Relaxed structures: P4/nmm BiOCl(001) on R-3m MgAl2Se4(0001)

5 cells of BiOCl(001) on 6 of MgAl2Se4(0001), with [100] along [1-210]; the film is strained by +3.4% and −0.5% in the plane and −1.8% along its normal. The learned potential PET-MAD placed the film on the substrate, for up to three pairs of terminations. DFT then relaxed up to 6 Å on each side of the interface, with the rest of the substrate held and the rest of the film rigid, and the same atoms of each slab alone.

The interface (24 Al, 30 Bi, 30 Cl, 12 Mg, 30 O and 48 Se atoms), relaxed in r2SCAN+rVV10:
174
Lattice="3.8742 0 0 0 20.1307 0 0 0 60.48" pbc="T T F"
Se 1.94 1.104 7.651
Se 0.003 4.459 7.651
Se 1.94 7.814 7.651
Se 0.003 11.169 7.651
Se 1.94 14.524 7.651
Se 0.003 17.88 7.651
Al 0.003 2.222 8.71
Al 1.94 5.577 8.71
Al 0.003 8.932 8.71
Al 1.94 12.288 8.71
Al 0.003 15.643 8.71
Al 1.94 18.998 8.71
Se 0.001 2.236 10.994
Se 1.938 5.591 10.994
Se 0.001 8.946 10.994
Se 1.938 12.301 10.994
Se 0.001 15.656 10.994
Se 1.938 19.012 10.994
Mg 1.937 1.118 12.428
Mg 0 4.473 12.428
Mg 1.937 7.829 12.428
Mg 0 11.184 12.428
Mg 1.937 14.539 12.428
Mg 0 17.894 12.428
Se 0 0 13.86
Se 1.937 3.355 13.86
Se 0 6.71 13.86
Se 1.937 10.065 13.86
Se 0 13.421 13.86
Se 1.937 16.776 13.86
Al 0 0 16.145
Al 1.937 3.355 16.145
Al 0 6.71 16.145
Al 1.937 10.065 16.145
Al 0 13.421 16.145
Al 1.937 16.776 16.145
Se 1.937 1.118 17.197
Se 0 4.473 17.197
Se 1.937 7.829 17.197
Se 0 11.184 17.197
Se 1.937 14.539 17.197
Se 0 17.894 17.197
Se 0 0 20.516
Se 1.937 3.355 20.516
Se 0 6.71 20.516
Se 1.937 10.065 20.516
Se 0 13.421 20.516
Se 1.937 16.776 20.516
Al 1.937 1.118 21.568
Al 0 4.473 21.568
Al 1.937 7.829 21.568
Al 0 11.184 21.568
Al 1.937 14.539 21.568
Al 0 17.894 21.568
Se 1.937 1.118 23.853
Se 0 4.473 23.853
Se 1.937 7.829 23.853
Se 0 11.184 23.853
Se 1.937 14.539 23.853
Se 0 17.894 23.853
Mg 0 0 25.285
Mg 1.937 3.355 25.285
Mg 0 6.71 25.285
Mg 1.937 10.065 25.285
Mg 0 13.421 25.285
Mg 1.937 16.776 25.285
Se 3.869 2.238 26.705
Se 1.941 5.59 26.728
Se 3.871 8.946 26.742
Se 1.941 12.301 26.73
Se 3.869 15.658 26.706
Se 1.942 19.012 26.689
Al 3.863 2.233 28.987
Al 1.943 5.58 29.015
Al 3.869 8.949 29.033
Al 1.947 12.32 29.018
Al 3.86 15.678 28.989
Al 1.952 19.018 28.967
Se 1.915 16.799 30.029
Se 0.023 20.124 30.01
Se 1.918 3.331 30.053
Se 0.012 6.696 30.078
Se 1.927 10.083 30.089
Se 0.015 13.456 30.059
Cl 3.08 4.287 33.31
Cl 3.038 8.298 33.297
Cl 3.016 12.27 33.315
Cl 3.093 16.308 33.329
Cl 2.992 0.247 33.35
Bi 1.11 2.246 34.648
Bi 1.097 6.27 34.63
Bi 1.115 10.29 34.624
Bi 1.101 14.316 34.644
Bi 1.105 18.344 34.661
O 1.111 4.265 35.85
O 1.105 8.28 35.844
O 1.101 12.301 35.847
O 1.097 0.233 35.86
O 3.042 2.249 35.889
O 3.044 6.271 35.877
O 3.041 10.29 35.88
O 3.045 14.316 35.885
O 1.113 16.327 35.858
O 3.042 18.342 35.894
Bi 3.041 0.235 37.108
Bi 3.043 4.27 37.097
Bi 3.043 8.284 37.089
Bi 3.042 12.292 37.092
Bi 3.044 16.32 37.108
Cl 1.105 2.242 38.406
Cl 1.105 6.268 38.406
Cl 1.105 10.294 38.406
Cl 1.105 14.321 38.406
Cl 1.105 18.347 38.406
Cl 3.042 0.229 40.537
Cl 3.042 4.255 40.537
Cl 3.042 8.281 40.537
Cl 3.042 12.308 40.537
Cl 3.042 16.334 40.537
Bi 1.106 2.242 41.846
Bi 1.106 6.268 41.846
Bi 1.106 10.295 41.846
Bi 1.106 14.321 41.846
Bi 1.106 18.347 41.846
O 1.106 0.229 43.067
O 3.043 2.242 43.098
O 1.106 4.255 43.067
O 3.043 6.268 43.098
O 1.106 8.281 43.067
O 3.043 10.294 43.098
O 1.106 12.307 43.067
O 3.043 14.32 43.098
O 1.106 16.334 43.067
O 3.043 18.346 43.098
Bi 3.042 0.229 44.32
Bi 3.042 4.255 44.32
Bi 3.042 8.281 44.32
Bi 3.042 12.307 44.32
Bi 3.042 16.334 44.32
Cl 1.105 2.242 45.628
Cl 1.105 6.268 45.628
Cl 1.105 10.294 45.628
Cl 1.105 14.321 45.628
Cl 1.105 18.347 45.628
Cl 3.042 0.229 47.759
Cl 3.042 4.255 47.759
Cl 3.042 8.281 47.759
Cl 3.042 12.308 47.759
Cl 3.042 16.334 47.759
Bi 1.097 2.248 49.074
Bi 1.097 6.274 49.074
Bi 1.097 10.3 49.074
Bi 1.097 14.326 49.074
Bi 1.097 18.352 49.074
O 1.099 0.232 50.284
O 3.033 2.246 50.319
O 1.099 4.258 50.284
O 3.033 6.272 50.319
O 1.099 8.284 50.284
O 3.033 10.298 50.319
O 1.099 12.311 50.284
O 3.033 14.324 50.319
O 1.099 16.337 50.284
O 3.033 18.351 50.319
Bi 3.031 0.224 51.532
Bi 3.031 4.25 51.532
Bi 3.031 8.276 51.532
Bi 3.031 12.303 51.532
Bi 3.031 16.329 51.532
Cl 1.097 2.255 52.888
Cl 1.097 6.281 52.888
Cl 1.097 10.307 52.888
Cl 1.097 14.334 52.888
Cl 1.097 18.36 52.888

The strained slab of P4/nmm BiOCl(001) alone (30 Bi, 30 Cl and 30 O atoms), relaxed in r2SCAN+rVV10:
90
Lattice="3.8742 0 0 0 20.1307 0 0 0 33.6" pbc="T T F"
Cl 3.044 0.242 6.995
Cl 3.043 4.266 6.997
Cl 3.042 8.29 6.997
Cl 3.042 12.319 6.996
Cl 3.04 16.344 6.996
Bi 1.101 2.232 8.348
Bi 1.101 6.258 8.349
Bi 1.101 10.286 8.347
Bi 1.099 14.312 8.348
Bi 1.1 18.336 8.346
O 1.105 0.231 9.56
O 3.042 2.243 9.596
O 1.105 4.258 9.563
O 3.042 6.267 9.597
O 1.105 8.286 9.559
O 3.042 10.296 9.595
O 1.104 12.311 9.563
O 3.04 14.321 9.597
O 1.102 16.337 9.562
O 3.041 18.346 9.595
Bi 3.042 0.231 10.805
Bi 3.041 4.257 10.807
Bi 3.042 8.285 10.805
Bi 3.041 12.31 10.807
Bi 3.04 16.337 10.807
Cl 1.107 2.24 12.123
Cl 1.107 6.266 12.123
Cl 1.107 10.293 12.123
Cl 1.107 14.319 12.123
Cl 1.107 18.345 12.123
Cl 3.044 0.227 14.254
Cl 3.044 4.253 14.254
Cl 3.044 8.279 14.254
Cl 3.044 12.306 14.254
Cl 3.044 16.332 14.254
Bi 1.107 2.24 15.563
Bi 1.107 6.266 15.563
Bi 1.107 10.293 15.563
Bi 1.107 14.319 15.563
Bi 1.107 18.345 15.563
O 1.107 0.227 16.784
O 3.044 2.24 16.815
O 1.107 4.253 16.784
O 3.044 6.266 16.815
O 1.107 8.279 16.784
O 3.044 10.292 16.815
O 1.107 12.305 16.784
O 3.044 14.318 16.815
O 1.107 16.331 16.784
O 3.044 18.344 16.815
Bi 3.044 0.227 18.037
Bi 3.044 4.253 18.037
Bi 3.044 8.279 18.037
Bi 3.044 12.305 18.037
Bi 3.044 16.332 18.037
Cl 1.107 2.24 19.345
Cl 1.107 6.266 19.345
Cl 1.107 10.293 19.345
Cl 1.107 14.319 19.345
Cl 1.107 18.345 19.345
Cl 3.044 0.227 21.476
Cl 3.044 4.253 21.476
Cl 3.044 8.279 21.476
Cl 3.044 12.306 21.476
Cl 3.044 16.332 21.476
Bi 1.099 2.246 22.791
Bi 1.099 6.272 22.791
Bi 1.099 10.298 22.791
Bi 1.099 14.324 22.791
Bi 1.099 18.351 22.791
O 1.1 0.23 24.001
O 3.034 2.244 24.036
O 1.1 4.256 24.001
O 3.034 6.27 24.036
O 1.1 8.282 24.001
O 3.034 10.296 24.036
O 1.1 12.309 24.001
O 3.034 14.322 24.036
O 1.1 16.335 24.001
O 3.034 18.349 24.036
Bi 3.033 0.222 25.249
Bi 3.033 4.248 25.249
Bi 3.033 8.274 25.249
Bi 3.033 12.3 25.249
Bi 3.033 16.327 25.249
Cl 1.098 2.253 26.605
Cl 1.098 6.279 26.605
Cl 1.098 10.305 26.605
Cl 1.098 14.332 26.605
Cl 1.098 18.358 26.605
